Relaxed structures: Im-3m Li(110) on P-6m2 WC(11-20)

5 cells of Li(110) on 3 of WC(11-20), with [1-1-3] along [1-101]; the film is strained by +0.4% and −0.1% in the plane and −0.1% along its normal. The learned potential PET-MAD placed the film on the substrate, for up to three pairs of terminations. DFT then relaxed up to 6 Å on each side of the interface, with the rest of the substrate held and the rest of the film rigid, and the same atoms of each slab alone.

The interface (C24Li25W24), relaxed in r2SCAN+rVV10:
73
Lattice="2.8329 5.0315 0 -5.6658 5.0315 0 0 0 35.84" pbc="T T F"
W 0 2.423 7.114
C -4.248 5.992 7.146
C -1.415 5.992 7.146
C 1.417 5.992 7.146
W -2.833 7.454 7.114
W 0 7.454 7.114
W 0.001 0.006 8.411
C -1.417 3.365 8.442
C 1.415 3.365 8.442
W -2.832 5.037 8.411
W 0.001 5.037 8.411
C -1.417 8.396 8.442
W -2.833 2.526 9.912
W 0 2.526 9.912
C -4.251 5.867 9.912
C -1.418 5.867 9.912
C 1.415 5.867 9.912
W -2.833 7.557 9.912
C -1.419 3.351 11.361
C 1.414 3.351 11.361
W -5.665 5.031 11.356
W -2.832 5.031 11.356
W 0.001 5.031 11.356
C -1.419 8.382 11.361
W 0 2.515 12.817
C -4.249 5.873 12.804
C -1.416 5.873 12.803
C 1.418 5.872 12.803
W -2.833 7.546 12.817
W 0 7.546 12.816
W 0.001 5.035 14.249
W 0 0.004 14.251
C -1.415 3.35 14.264
C 1.418 3.35 14.266
W -2.833 5.037 14.25
C -1.416 8.383 14.264
W -0.002 2.51 15.745
C -4.25 5.884 15.705
C -1.421 5.884 15.701
C 1.413 5.88 15.704
W -2.836 7.542 15.743
W -0.003 7.54 15.738
C -1.42 3.465 17.056
C 1.414 3.474 17.078
W -2.834 4.977 17.086
W -0.011 4.98 17.08
C -1.414 8.501 17.073
W -2.838 10.013 17.086
Li -2.875 7.485 18.534
Li 0.005 7.482 18.526
Li -0.035 2.462 18.636
Li 1.407 4.896 19.549
Li -4.22 4.775 19.633
Li -1.463 5.102 19.695
Li 0.119 7.306 21.589
Li -2.939 7.592 21.593
Li -0.002 0.845 21.848
Li 0.016 3.937 21.9
Li -1.389 2.858 24.202
Li -4.222 3.865 24.202
Li 1.444 4.871 24.202
Li -1.389 5.877 24.202
Li -4.222 6.883 24.202
Li 0.034 0.84 26.616
Li 0.034 3.858 26.616
Li -2.799 4.865 26.616
Li 0.034 6.877 26.616
Li -2.799 7.884 26.616
Li -1.388 2.858 28.978
Li -4.221 3.864 28.978
Li 1.445 4.87 28.978
Li -1.388 5.877 28.978
Li -4.221 6.883 28.978

The strained slab of Im-3m Li(110) alone (Li25), relaxed in r2SCAN+rVV10:
25
Lattice="2.8329 5.0315 0 -5.6658 5.0315 0 0 0 23.04" pbc="T T F"
Li -1.395 2.838 6.747
Li -4.228 3.845 6.747
Li 1.438 4.851 6.747
Li -1.395 5.857 6.747
Li -4.228 6.864 6.747
Li 0.026 0.822 9.107
Li 0.026 3.841 9.107
Li -2.807 4.847 9.107
Li 0.026 6.86 9.107
Li -2.807 7.866 9.107
Li -1.395 2.837 11.517
Li -4.228 3.844 11.517
Li 1.438 4.85 11.517
Li -1.395 5.856 11.517
Li -4.228 6.863 11.517
Li 0.028 0.819 13.932
Li 0.028 3.838 13.932
Li -2.805 4.844 13.932
Li 0.028 6.856 13.932
Li -2.805 7.863 13.932
Li -1.394 2.837 16.293
Li -4.227 3.843 16.293
Li 1.438 4.85 16.293
Li -1.394 5.856 16.293
Li -4.227 6.862 16.293
